Relaxed structures from a DFT study of an adlayer of Al(CH3) on Ru(10-15)

They can include metastable forms and reference structures, such as a clean host or a free molecule. Learned potentials proposed many of the starting structures, and made any amorphous part.

A slab (Al19C19H57Ru80), relaxed in rev-vdW-DF2 with the first 40 atoms held:
175
Lattice="12.5651 0 0 -1.1695 10.7792 0 0 0 25" pbc="T T F"
Ru 6.883 0.747 6
Ru 6.591 3.442 6
Ru 6.299 6.136 6
Ru 6.006 8.831 6
Ru 0.308 0.034 6.134
Ru 0.016 2.728 6.134
Ru -0.276 5.423 6.134
Ru -0.569 8.118 6.134
Ru 4.544 1.856 6.803
Ru 4.252 4.551 6.803
Ru 3.96 7.246 6.803
Ru 3.667 9.941 6.803
Ru 10.535 1.143 6.937
Ru 10.242 3.838 6.937
Ru 9.95 6.533 6.937
Ru 9.657 9.227 6.937
Ru 2.498 0.271 7.607
Ru 2.205 2.966 7.607
Ru 1.913 5.661 7.607
Ru 1.621 8.355 7.607
Ru 8.196 2.252 7.741
Ru 7.903 4.947 7.741
Ru 7.611 7.642 7.741
Ru 7.318 10.337 7.741
Ru 0.159 1.381 8.411
Ru -0.134 4.075 8.411
Ru -0.426 6.77 8.411
Ru -0.718 9.465 8.411
Ru 6.149 0.667 8.544
Ru 5.857 3.362 8.544
Ru 5.564 6.057 8.544
Ru 5.272 8.752 8.544
Ru 10.385 2.49 9.214
Ru 10.092 5.185 9.214
Ru 9.8 7.88 9.214
Ru 9.508 10.574 9.214
Ru 3.81 1.777 9.348
Ru 3.518 4.471 9.348
Ru 3.225 7.166 9.348
Ru 2.933 9.861 9.348
Ru 8.309 0.903 9.973
Ru 8.038 3.6 9.976
Ru 7.71 6.289 10.001
Ru 7.439 8.984 9.988
Ru 1.75 0.197 10.149
Ru 1.469 2.87 10.138
Ru 1.173 5.587 10.136
Ru 0.887 8.278 10.166
Ru 6.001 2.019 10.784
Ru 5.703 4.724 10.788
Ru 5.109 10.094 10.79
Ru 11.667 3.962 10.932
Ru 11.379 6.685 10.937
Ru 5.401 7.402 10.853
Ru 11.087 9.376 10.929
Ru 11.963 1.312 10.984
Ru 3.369 5.825 11.546
Ru 3.913 0.45 11.604
Ru 9.615 2.386 11.644
Ru 9.027 7.767 11.647
Ru 3.079 8.508 11.561
Ru 8.734 10.497 11.645
Ru 3.618 3.119 11.654
Ru 9.307 5.125 11.673
Ru 1.276 4.21 12.354
Ru 0.671 9.646 12.419
Ru 7.589 0.814 12.513
Ru 1.56 1.53 12.471
Ru 7.318 3.543 12.528
Ru 0.955 6.916 12.473
Ru 6.715 8.937 12.537
Ru 7.012 6.216 12.597
Ru 11.517 5.32 13.17
Ru 11.218 8.026 13.216
Ru 10.914 10.669 13.224
Ru 5.317 1.993 13.256
Ru 4.978 4.593 13.343
Ru 11.724 2.609 13.418
Ru 4.315 10.03 13.359
Ru 4.638 7.346 13.567
Al 9.504 3.769 13.79
Al 9.015 9.12 13.791
Al 9.778 0.998 13.925
Al 2.685 5.626 13.908
Al 2.29 8.444 13.963
Al 9.359 6.441 14.078
Al 3.334 0.589 14.163
Al 6.841 7.736 14.742
Al 6.759 0.681 14.835
Al 0.581 4.114 14.76
Al 0.716 1.248 14.894
Al 6.592 3.51 14.962
Al -0.247 6.735 15.032
Al 4.872 5.766 15.52
Al 11.531 9.337 15.459
Al 4.483 8.902 15.613
H 4.066 2.381 15.805
Al 11.039 2.326 15.88
H 8.013 10.684 15.85
C 3.657 1.377 16.015
C 9.06 5.879 16.01
H 1.502 8.42 16.024
H 9.024 4.778 16.058
C 9.466 0.924 16.171
H 1.482 10.168 16.232
H 2.542 3.512 16.326
C 0.847 9.278 16.312
H 8.547 1.484 16.403
C 1.746 4.263 16.378
H 4.46 0.787 16.484
H 2.237 5.246 16.46
H 8.169 6.223 16.55
H 9.942 6.182 16.596
C 7.036 8.322 16.675
H 2.86 1.492 16.761
C 0.419 1.279 16.949
H 8.115 8.406 16.854
H 6.624 9.314 16.933
C 6.876 3.451 16.962
C -0.083 6.567 17.018
C 10.407 9.173 17.128
H 1.12 0.481 17.238
H 9.928 0.716 17.154
H 9.535 9.825 17.228
H 5.959 2.943 17.324
H 7.761 2.889 17.288
H 1.209 4.143 17.33
H -0.482 5.596 17.329
H 10.038 8.148 17.278
H 12.054 0.934 17.432
H 6.933 4.448 17.416
H 0.952 6.634 17.378
H 6.638 7.613 17.415
H 0.704 9.108 17.395
H 0.752 2.187 17.467
C 4.607 5.67 17.482
H -0.662 7.335 17.54
C 3.968 9.001 17.526
C 10.773 3.28 17.613
H 9.904 3.948 17.651
H 3.043 8.439 17.721
H 4.366 4.639 17.777
H 3.764 6.306 17.791
H 3.779 10.041 17.834
H 11.674 3.861 17.86
H 11.057 9.389 17.994
H 5.483 5.987 18.068
H 4.75 8.6 18.185
H 7.213 0.35 18.409
H 10.644 2.494 18.376
H 4.035 1.12 19.043
H 3.718 2.872 19.12
H 9.67 5.963 19.201
C 7.467 0.886 19.34
H 8.53 1.171 19.291
H 1.144 5.12 19.524
C 4.3 2.051 19.568
Al 6.241 2.404 19.655
H 1.141 3.354 19.793
H 11.004 6.875 19.927
H 7.792 4.468 20.017
C 10.339 6.01 20.078
H 7.374 0.143 20.152
C 0.744 4.315 20.16
Al 11.344 4.332 20.342
H 6.092 4.888 20.349
C 6.851 4.095 20.453
H 3.928 1.95 20.604
H 10.963 1.82 20.907
H 9.693 6.229 20.944
H 9.42 2.704 21.024
C 10.502 2.776 21.206
H 1.189 4.457 21.162
H 7.039 3.973 21.534
H 10.633 2.852 22.3

A slab (Al19C19H57Ru80), relaxed in rev-vdW-DF2 with the first 40 atoms held:
175
Lattice="12.5651 0 0 -1.1695 10.7792 0 0 0 25" pbc="T T F"
Ru 6.883 0.747 6
Ru 6.591 3.442 6
Ru 6.299 6.136 6
Ru 6.006 8.831 6
Ru 0.308 0.034 6.134
Ru 0.016 2.728 6.134
Ru -0.276 5.423 6.134
Ru -0.569 8.118 6.134
Ru 4.544 1.856 6.803
Ru 4.252 4.551 6.803
Ru 3.96 7.246 6.803
Ru 3.667 9.941 6.803
Ru 10.535 1.143 6.937
Ru 10.242 3.838 6.937
Ru 9.95 6.533 6.937
Ru 9.657 9.227 6.937
Ru 2.498 0.271 7.607
Ru 2.205 2.966 7.607
Ru 1.913 5.661 7.607
Ru 1.621 8.355 7.607
Ru 8.196 2.252 7.741
Ru 7.903 4.947 7.741
Ru 7.611 7.642 7.741
Ru 7.318 10.337 7.741
Ru 0.159 1.381 8.411
Ru -0.134 4.075 8.411
Ru -0.426 6.77 8.411
Ru -0.718 9.465 8.411
Ru 6.149 0.667 8.544
Ru 5.857 3.362 8.544
Ru 5.564 6.057 8.544
Ru 5.272 8.752 8.544
Ru 10.385 2.49 9.214
Ru 10.092 5.185 9.214
Ru 9.8 7.88 9.214
Ru 9.508 10.574 9.214
Ru 3.81 1.777 9.348
Ru 3.518 4.471 9.348
Ru 3.225 7.166 9.348
Ru 2.933 9.861 9.348
Ru 8.321 0.911 9.971
Ru 8.022 3.596 9.99
Ru 7.72 6.28 9.994
Ru 7.437 8.989 9.976
Ru 1.755 0.195 10.17
Ru 1.46 2.878 10.174
Ru 1.161 5.573 10.163
Ru 0.874 8.276 10.157
Ru 6 2.018 10.789
Ru 5.699 4.702 10.782
Ru 5.399 7.395 10.781
Ru 5.118 10.108 10.787
Ru 11.093 9.385 10.937
Ru 11.982 1.298 10.965
Ru 11.671 4.014 10.988
Ru 11.362 6.671 10.975
Ru 3.347 5.819 11.53
Ru 3.059 8.513 11.549
Ru 3.919 0.427 11.619
Ru 9.623 2.414 11.648
Ru 3.622 3.118 11.617
Ru 9.008 7.773 11.637
Ru 8.739 10.5 11.618
Ru 9.308 5.103 11.678
Ru 0.934 6.949 12.446
Ru 0.696 9.621 12.447
Ru 7.618 0.826 12.527
Ru 1.269 4.193 12.479
Ru 6.969 6.21 12.495
Ru 6.68 8.883 12.53
Ru 1.604 1.502 12.572
Ru 7.306 3.544 12.606
Ru 11.803 2.631 13.242
Ru 11.143 8.076 13.22
Ru 10.895 10.694 13.236
Ru 5.298 1.933 13.303
Ru 4.946 4.655 13.32
Ru 4.67 7.328 13.337
Ru 4.43 10.034 13.309
Ru 11.459 5.349 13.422
Al 9.863 1.043 13.835
Al 8.802 9.161 13.773
Al 9.546 3.695 13.925
Al 2.625 5.74 13.909
Al 9.258 6.483 13.879
Al 2.473 8.437 13.972
Al 3.353 0.298 14.284
Al 3.116 3.047 14.289
Al 0.081 7.087 14.901
Al 6.84 0.78 14.952
Al 0.513 1.306 15.007
Al 6.393 3.614 15.005
Al 0.4 4.118 14.975
Al 5.933 8.703 14.982
H 7.453 6.391 15.243
Al 4.809 6.032 15.444
Al 10.97 9.368 15.359
C 8.432 6.34 15.765
H 9.121 2.602 15.944
Al 10.398 5.282 15.955
C 2.415 10.548 16.243
H 4.412 2.345 16.331
C 3.432 2.837 16.275
H 8.552 7.264 16.337
C 9.828 3.335 16.372
H 2.675 9.484 16.374
H 10.783 2.797 16.457
H 8.263 5.525 16.482
H 4.479 0.324 16.567
C 0.666 7.753 16.703
H 3.542 3.82 16.75
H 0.59 8.848 16.797
C 7.423 0.81 16.878
H 2.756 2.229 16.879
H 1.71 7.504 16.941
C 6.332 8.496 16.93
H 2.782 -0.001 16.955
H 8.391 0.311 17.023
C 0.496 1.137 17.002
C 6.569 3.979 16.975
C 0.701 4.329 16.965
H 1.641 3.842 17.244
H 6.449 7.45 17.247
H 7.246 9.025 17.229
C 10.124 9.401 17.151
H 9.571 10.35 17.247
H 12.019 1.29 17.328
H 7.488 1.829 17.269
H 6.384 5.024 17.26
H 0.742 5.382 17.263
H 3.054 5.756 17.31
C 4.037 6.252 17.261
H 9.398 8.591 17.291
H 0.805 0.158 17.39
H 6.645 0.261 17.433
H 9.443 3.511 17.392
H 7.549 3.729 17.394
H 3.87 7.324 17.449
H 1.104 1.883 17.521
H 5.819 3.38 17.514
H -0.128 3.84 17.498
H 0.04 7.325 17.495
H 5.498 8.914 17.514
C 10.561 5.978 17.811
H 10.639 7.065 17.911
H 10.827 9.351 17.996
H 4.636 5.859 18.096
H 9.615 5.684 18.301
H 11.373 5.527 18.391
H 4.826 0.535 19.267
H 3.631 3.606 19.304
H 2.743 2.066 19.421
H 4.352 9.686 19.497
H 9.855 0.091 19.588
H 1.963 6.523 19.56
H 7.685 9.393 19.606
H 11.999 2.105 19.691
H 8.448 3.105 19.7
C 2.829 3.078 19.845
Al 7.354 0.744 19.865
H 6.682 3.28 19.908
H 11.109 3.641 19.876
Al 1.129 4.078 19.903
C 4.379 10.727 19.859
H 0.248 6.544 20.047
C 7.793 10.401 20.034
C 7.558 2.678 20.192
C 12.01 3.089 20.188
C 1.209 6.026 20.191
H 3.188 2.949 20.883
H 3.982 10.71 20.89
H 8.024 10.268 21.107
H 1.513 6.213 21.237
H 7.714 2.829 21.275
H 11.89 2.892 21.269

A slab (Al19C19H57Ru80), relaxed in rev-vdW-DF2 with the first 40 atoms held:
175
Lattice="12.5651 0 0 -1.1695 10.7792 0 0 0 25" pbc="T T F"
Ru 6.883 0.747 6
Ru 6.591 3.442 6
Ru 6.299 6.136 6
Ru 6.006 8.831 6
Ru 0.308 0.034 6.134
Ru 0.016 2.728 6.134
Ru -0.276 5.423 6.134
Ru -0.569 8.118 6.134
Ru 4.544 1.856 6.803
Ru 4.252 4.551 6.803
Ru 3.96 7.246 6.803
Ru 3.667 9.941 6.803
Ru 10.535 1.143 6.937
Ru 10.242 3.838 6.937
Ru 9.95 6.533 6.937
Ru 9.657 9.227 6.937
Ru 2.498 0.271 7.607
Ru 2.205 2.966 7.607
Ru 1.913 5.661 7.607
Ru 1.621 8.355 7.607
Ru 8.196 2.252 7.741
Ru 7.903 4.947 7.741
Ru 7.611 7.642 7.741
Ru 7.318 10.337 7.741
Ru 0.159 1.381 8.411
Ru -0.134 4.075 8.411
Ru -0.426 6.77 8.411
Ru -0.718 9.465 8.411
Ru 6.149 0.667 8.544
Ru 5.857 3.362 8.544
Ru 5.564 6.057 8.544
Ru 5.272 8.752 8.544
Ru 10.385 2.49 9.214
Ru 10.092 5.185 9.214
Ru 9.8 7.88 9.214
Ru 9.508 10.574 9.214
Ru 3.81 1.777 9.348
Ru 3.518 4.471 9.348
Ru 3.225 7.166 9.348
Ru 2.933 9.861 9.348
Ru 8.317 0.901 9.992
Ru 8.027 3.59 9.985
Ru 7.729 6.296 10.007
Ru 7.436 8.995 10.004
Ru 1.162 5.582 10.14
Ru 1.751 0.188 10.167
Ru 1.465 2.88 10.166
Ru 0.87 8.28 10.158
Ru 6.001 2.012 10.789
Ru 5.699 4.701 10.773
Ru 5.404 7.413 10.773
Ru 5.119 10.096 10.781
Ru 11.977 1.294 10.915
Ru 11.662 4.008 10.92
Ru 11.369 6.686 10.923
Ru 11.09 9.378 10.94
Ru 3.358 5.811 11.512
Ru 3.918 0.425 11.601
Ru 3.628 3.12 11.607
Ru 3.032 8.498 11.593
Ru 9.609 2.401 11.671
Ru 9.302 5.101 11.668
Ru 8.994 7.81 11.711
Ru 8.72 10.484 11.701
Ru 0.964 6.931 12.396
Ru 1.615 1.538 12.509
Ru 1.268 4.222 12.469
Ru 6.936 6.216 12.492
Ru 6.676 8.883 12.548
Ru 0.707 9.604 12.536
Ru 7.601 0.805 12.572
Ru 7.311 3.533 12.564
Ru 11.855 2.65 13.123
Ru 11.457 5.343 13.229
Ru 11.211 8.013 13.221
Ru 10.929 10.761 13.182
Ru 5.287 1.931 13.305
Ru 4.972 4.632 13.324
Ru 4.662 7.304 13.315
Ru 4.364 9.995 13.303
Al 9.85 1.149 13.939
Al 9.581 3.69 13.904
Al 2.661 5.729 13.886
Al 9.154 6.434 13.892
Al 9.062 9.211 14.02
Al 3.342 0.331 14.247
Al 2.346 8.36 14.211
Al 3.06 3.069 14.261
Al 0.217 4.175 14.948
Al 6.681 0.679 15.008
Al 0.342 1.427 15.048
Al 6.463 3.514 14.979
Al -0.454 9.472 15
Al 5.253 8.705 15.239
Al 11.432 6.692 15.319
Al 5.019 5.954 15.429
H 7.276 6.476 15.615
C 9.661 2.347 15.715
C 8.364 6.319 15.737
C 8.538 9.477 15.93
H 9.827 3.402 16.04
H 10.564 1.87 16.144
C 1.978 7.586 16.073
H 8.516 5.341 16.21
H 2.289 6.525 16.162
H 7.62 8.952 16.239
H 8.415 10.534 16.203
C 3.503 0.287 16.255
H 8.793 2.009 16.287
C 3.088 3.292 16.264
H 8.7 7.08 16.445
H 0.916 7.587 16.36
H 4.375 0.92 16.468
H 4.135 3.091 16.538
H 2.854 4.314 16.592
H 9.354 9.094 16.562
H 2.551 10.059 16.626
H 2.685 0.707 16.843
H 2.472 2.611 16.854
C 6.83 3.727 16.947
C 0.294 4.31 16.947
H 2.508 8.107 16.887
C 7.024 0.551 17.001
C -0.427 9.555 17.023
H 6.631 10.582 17.225
H 7.814 3.354 17.256
H 11.835 4.191 17.337
H 6.794 4.771 17.27
H 0.696 5.25 17.349
C 11.001 6.675 17.28
H 11.112 9.829 17.343
H 6.06 0.252 17.45
H 0.923 3.528 17.389
C 4.735 5.991 17.415
H 0.313 10.293 17.366
H 7.326 1.458 17.538
H 6.068 3.182 17.525
H 10.433 5.763 17.509
H 10.398 7.549 17.557
H -0.18 8.658 17.602
Al 0.169 1.291 17.738
H 3.881 6.629 17.69
H 4.519 4.997 17.833
H -0.624 6.674 17.855
Al 5.409 8.659 17.896
H 5.639 6.33 17.956
H 10.218 0.502 18.114
H 7.785 7.606 18.381
C 10.957 1.147 18.608
H 2.961 9.467 18.636
H 10.5 2.146 18.717
H 2.614 1.676 18.824
C 7.086 8.291 18.882
C 1.565 1.556 19.123
C 3.887 9.087 19.089
H 7.631 9.228 19.084
H 11.123 0.752 19.625
H 1.235 6.726 19.594
H 1.281 2.443 19.717
H 10.13 4.256 19.7
H 8.889 5.536 19.746
H 3.632 8.193 19.683
H 1.504 0.688 19.802
H 4.239 9.853 19.802
H 0.791 5.026 19.885
H 6.829 7.852 19.862
H 9.899 8.796 19.872
Al 11.244 6.573 20.105
H -0.933 9.143 20.113
C 9.836 5.196 20.197
C 0.588 6.063 20.194
C 10.808 8.472 20.402
H 9.608 4.934 21.245
H 0.94 6.163 21.236
H 10.618 8.649 21.476

A slab (Al20C20H60Ru80), relaxed in rev-vdW-DF2 with the first 40 atoms held:
180
Lattice="12.5651 0 0 -1.1695 10.7792 0 0 0 25" pbc="T T F"
Ru 6.883 0.747 6
Ru 6.591 3.442 6
Ru 6.299 6.136 6
Ru 6.006 8.831 6
Ru 0.308 0.034 6.134
Ru 0.016 2.728 6.134
Ru -0.276 5.423 6.134
Ru -0.569 8.118 6.134
Ru 4.544 1.856 6.803
Ru 4.252 4.551 6.803
Ru 3.96 7.246 6.803
Ru 3.667 9.941 6.803
Ru 10.535 1.143 6.937
Ru 10.242 3.838 6.937
Ru 9.95 6.533 6.937
Ru 9.657 9.227 6.937
Ru 2.498 0.271 7.607
Ru 2.205 2.966 7.607
Ru 1.913 5.661 7.607
Ru 1.621 8.355 7.607
Ru 8.196 2.252 7.741
Ru 7.903 4.947 7.741
Ru 7.611 7.642 7.741
Ru 7.318 10.337 7.741
Ru 0.159 1.381 8.411
Ru -0.134 4.075 8.411
Ru -0.426 6.77 8.411
Ru -0.718 9.465 8.411
Ru 6.149 0.667 8.544
Ru 5.857 3.362 8.544
Ru 5.564 6.057 8.544
Ru 5.272 8.752 8.544
Ru 10.385 2.49 9.214
Ru 10.092 5.185 9.214
Ru 9.8 7.88 9.214
Ru 9.508 10.574 9.214
Ru 3.81 1.777 9.348
Ru 3.518 4.471 9.348
Ru 3.225 7.166 9.348
Ru 2.933 9.861 9.348
Ru 8.298 0.901 9.986
Ru 8.006 3.6 9.991
Ru 7.712 6.29 9.992
Ru 7.425 8.986 9.981
Ru 1.768 0.187 10.133
Ru 1.19 5.579 10.144
Ru 1.479 2.882 10.158
Ru 0.884 8.272 10.165
Ru 5.992 2.02 10.82
Ru 5.104 10.088 10.811
Ru 11.963 1.292 10.911
Ru 5.684 4.699 10.856
Ru 5.39 7.402 10.864
Ru 11.655 4.017 10.97
Ru 11.364 6.667 10.991
Ru 11.081 9.4 10.976
Ru 3.957 0.42 11.55
Ru 9.625 2.406 11.603
Ru 3.649 3.119 11.595
Ru 9.314 5.102 11.619
Ru 3.422 5.815 11.564
Ru 9.026 7.804 11.609
Ru 3.049 8.481 11.61
Ru 8.73 10.498 11.608
Ru 1.558 1.509 12.396
Ru 0.956 6.91 12.39
Ru 1.25 4.208 12.466
Ru 0.67 9.627 12.457
Ru 7.587 0.822 12.607
Ru 7.3 3.511 12.627
Ru 6.996 6.218 12.607
Ru 6.713 8.907 12.581
Ru 11.873 2.641 13.15
Ru 12.017 0.056 13.293
Ru 11.252 8.077 13.295
Ru 5.252 1.891 13.418
Ru 4.298 9.986 13.391
Ru 11.444 5.343 13.548
Ru 4.882 4.547 13.608
Al 9.62 3.729 13.715
Al 9.284 6.512 13.697
Ru 4.684 7.348 13.74
Al 9.039 9.163 13.726
Al 9.862 1.107 13.772
Al 2.661 5.715 13.876
Al 3.314 0.3 13.964
Al 2.857 2.955 14.06
Al 2.177 8.325 14.12
Al 6.372 10.265 14.714
Al 7.389 2.167 14.815
Al 7.042 4.888 14.768
Al 6.962 7.616 14.777
Al 0.446 4.169 14.942
Al -0.239 9.765 14.923
C 11.325 0.558 15.443
Al 11.722 7.011 15.436
H 9.644 3.862 15.607
C 10.479 4.617 15.556
H 10.302 0.939 15.712
Al 4.779 2.883 15.71
Al 4.644 5.91 15.742
Al 4.204 8.986 15.677
H 11.963 1.364 15.83
H 1.679 1.908 15.752
H 1.229 6.706 15.857
C 1.72 7.691 16.042
C 2.686 2.21 16.089
H 10.03 5.424 16.15
H 10.221 10.465 16.117
H 11.173 4.107 16.247
H 8.919 8.821 16.229
H 9.104 7.081 16.29
C 8.351 7.876 16.264
H 3.157 1.248 16.367
C 8.215 2.249 16.705
H 2.567 7.365 16.661
H 1.09 8.27 16.723
C 6.55 10.105 16.721
H 9.042 1.536 16.81
C 7.271 5.208 16.765
C 0.846 4.393 16.892
C 0.054 10.263 16.851
H 2.533 2.759 17.022
H 8.589 3.237 16.985
H 7.59 10.317 17.001
H 0.827 0.481 17.082
H 1.894 4.679 17.055
H 8.327 5.278 17.06
H 1.11 10.269 17.149
H 7.082 0.06 17.224
H 6.796 6.108 17.178
H 6.326 9.13 17.171
H 6.834 4.365 17.303
H 0.224 5.179 17.338
H 7.87 7.856 17.255
H 7.436 1.977 17.428
C 11.357 7.103 17.416
H 0.655 3.478 17.471
H -0.465 9.559 17.518
H 10.733 7.98 17.646
C 3.747 9.425 17.583
C 5.057 2.639 17.679
C 4.32 5.958 17.709
H 3.775 10.519 17.689
H 10.832 6.23 17.834
H 2.742 9.066 17.842
H 5.104 1.556 17.877
H 11.374 2.278 18.016
H 3.257 5.951 17.994
H -0.276 7.208 17.989
H 4.758 6.873 18.139
H 4.176 3.012 18.223
H 5.936 3.08 18.159
H 4.797 5.111 18.216
H 4.477 9.001 18.287
H 10.826 3.837 18.693
C 10.967 2.768 18.917
H 8.994 10.22 18.98
H 3.01 1.132 19.327
Al 9.337 1.85 19.529
H 1.23 7.655 19.548
H 7.321 10.146 19.605
H 11.761 2.703 19.683
C 8.284 10.67 19.695
H 1.632 0.103 19.773
H 7.75 3.877 19.86
C 2.647 0.405 20.072
H 2.764 7.053 20.225
H 6.892 2.378 20.301
C 7.868 2.886 20.328
C 1.986 7.825 20.332
Al 2.706 9.66 20.319
H 6.16 0.102 20.506
H 8.673 10.437 20.704
H 5.204 9.151 20.866
H 2.562 0.961 21.022
C 4.524 10.009 20.991
H 1.475 7.632 21.293
H 8.094 3.069 21.394
H 4.495 10.235 22.071

A slab (Al20C20H60Ru80), relaxed in rev-vdW-DF2 with the first 40 atoms held:
180
Lattice="12.5651 0 0 -1.1695 10.7792 0 0 0 25" pbc="T T F"
Ru 6.883 0.747 6
Ru 6.591 3.442 6
Ru 6.299 6.136 6
Ru 6.006 8.831 6
Ru 0.308 0.034 6.134
Ru 0.016 2.728 6.134
Ru -0.276 5.423 6.134
Ru -0.569 8.118 6.134
Ru 4.544 1.856 6.803
Ru 4.252 4.551 6.803
Ru 3.96 7.246 6.803
Ru 3.667 9.941 6.803
Ru 10.535 1.143 6.937
Ru 10.242 3.838 6.937
Ru 9.95 6.533 6.937
Ru 9.657 9.227 6.937
Ru 2.498 0.271 7.607
Ru 2.205 2.966 7.607
Ru 1.913 5.661 7.607
Ru 1.621 8.355 7.607
Ru 8.196 2.252 7.741
Ru 7.903 4.947 7.741
Ru 7.611 7.642 7.741
Ru 7.318 10.337 7.741
Ru 0.159 1.381 8.411
Ru -0.134 4.075 8.411
Ru -0.426 6.77 8.411
Ru -0.718 9.465 8.411
Ru 6.149 0.667 8.544
Ru 5.857 3.362 8.544
Ru 5.564 6.057 8.544
Ru 5.272 8.752 8.544
Ru 10.385 2.49 9.214
Ru 10.092 5.185 9.214
Ru 9.8 7.88 9.214
Ru 9.508 10.574 9.214
Ru 3.81 1.777 9.348
Ru 3.518 4.471 9.348
Ru 3.225 7.166 9.348
Ru 2.933 9.861 9.348
Ru 8.324 0.902 9.986
Ru 8.03 3.594 9.982
Ru 7.732 6.286 10.025
Ru 7.449 9.004 10.008
Ru 1.774 0.181 10.124
Ru 1.477 2.889 10.146
Ru 0.884 8.259 10.125
Ru 1.181 5.585 10.151
Ru 5.965 2.011 10.816
Ru 5.687 4.721 10.834
Ru 5.092 10.084 10.804
Ru 11.961 1.296 10.884
Ru 11.662 4.025 10.92
Ru 5.415 7.39 10.857
Ru 11.079 9.365 10.906
Ru 11.357 6.693 10.95
Ru 3.938 0.444 11.603
Ru 3.661 3.111 11.581
Ru 3.381 5.822 11.56
Ru 9.053 7.799 11.626
Ru 3.032 8.527 11.605
Ru 9.638 2.411 11.687
Ru 9.346 5.055 11.654
Ru 8.766 10.551 11.713
Ru 0.711 9.596 12.35
Ru 1.556 1.516 12.35
Ru 1.278 4.24 12.444
Ru 0.914 6.931 12.409
Ru 7.552 0.828 12.483
Ru 7.289 3.486 12.506
Ru 6.71 8.915 12.621
Ru 7.042 6.195 12.693
Al 11.804 2.692 13.148
Al 11.076 10.719 13.19
Ru 11.515 5.343 13.307
Ru 11.242 8.039 13.328
Ru 4.635 7.388 13.417
Ru 4.362 10.014 13.432
Ru 4.945 4.627 13.487
Ru 5.3 1.937 13.59
Al 9.341 6.416 13.796
Al 9.011 9.148 13.763
Al 2.606 5.853 13.906
Al 3.206 0.41 14.028
Al 2.982 3.099 13.955
Al 8.864 2.231 14.066
Al 2.266 8.531 14.195
Al 7.197 4.552 14.712
Al 6.596 10.424 14.658
Al 6.835 7.598 14.814
Ru 1.205 1.928 15.002
Al 0.542 4.341 15.038
Ru 0.17 9.829 15.051
C 10.452 5.137 15.237
H 10.067 4.117 15.306
Al 4.711 6.105 15.464
H 10.845 2.449 15.644
H 9.569 5.749 15.61
Al 5.432 0.43 15.654
Al 5.01 3.269 15.716
C 9.85 2.011 15.76
H 2.292 2.867 15.763
Al 11.302 8.053 15.841
H 10.025 0.941 15.891
H 11.778 0.291 15.966
H 11.098 5.325 16.11
H 1.121 6.618 16.27
C 1.987 0.543 16.427
H 9.935 9.537 16.372
C 10.897 10.109 16.393
C 1.186 5.543 16.501
C 6.921 10.528 16.644
H 3.031 0.825 16.654
H 9.403 2.391 16.686
C 7.438 4.127 16.696
C 7.436 7.514 16.729
H 2.225 5.319 16.793
H 7.972 10.272 16.84
C 0.176 2.696 16.871
H 7.314 3.057 16.94
H 11.985 3.5 16.927
H 8.488 4.352 16.945
H 8.272 8.2 16.927
H 3.872 8.387 16.89
H 7.77 6.512 17.021
H 7.935 0.748 17.069
H 12.219 1.774 17.166
Al 1.258 9.214 17.219
H 6.316 9.814 17.21
H 1.43 0.642 17.376
H 6.819 4.701 17.399
H 0.583 5.361 17.407
H 6.623 7.791 17.414
H 11.143 10.242 17.453
H 0.975 2.946 17.583
C 4.303 3.502 17.571
H 9.95 6.552 17.583
C 10.813 7.229 17.584
C 3.032 8.332 17.598
C 5.365 0.518 17.654
H 3.454 2.824 17.751
H 3.942 4.524 17.767
H 2.776 7.272 17.767
H 6.029 1.325 18.001
H 11.652 6.676 18.029
H 4.378 0.715 18.094
H 4.581 10.37 18.09
H 5.068 3.288 18.33
H 10.574 8.047 18.28
H 10.105 0.826 18.638
H 5.53 6.095 18.59
H 3.35 8.787 18.555
H 10.391 4.247 18.87
C 0.48 9.237 19.043
H -0.505 9.695 19.201
H 0.429 8.206 19.429
C 10.736 0.8 19.541
H 2.241 5.354 19.481
Al 11.979 2.331 19.646
H 11.878 4.939 19.573
H 10.041 10.587 19.59
H 1.787 1.253 19.729
C 11.15 4.118 19.661
C 5.602 6.38 19.654
H 1.194 9.774 19.693
H 6.479 7.037 19.759
H 1.889 2.998 20.081
C 1.281 2.092 20.232
H 5.814 5.447 20.205
Al 3.913 7.178 20.287
H 10.041 0.861 20.398
C 2.34 5.996 20.371
H 1.388 6.531 20.51
H 10.619 4.271 20.618
H 4.62 9.646 20.725
H 2.446 5.309 21.23
C 3.942 8.92 21.203
H 1.311 1.865 21.312
H 2.95 9.387 21.291
H 4.319 8.778 22.232
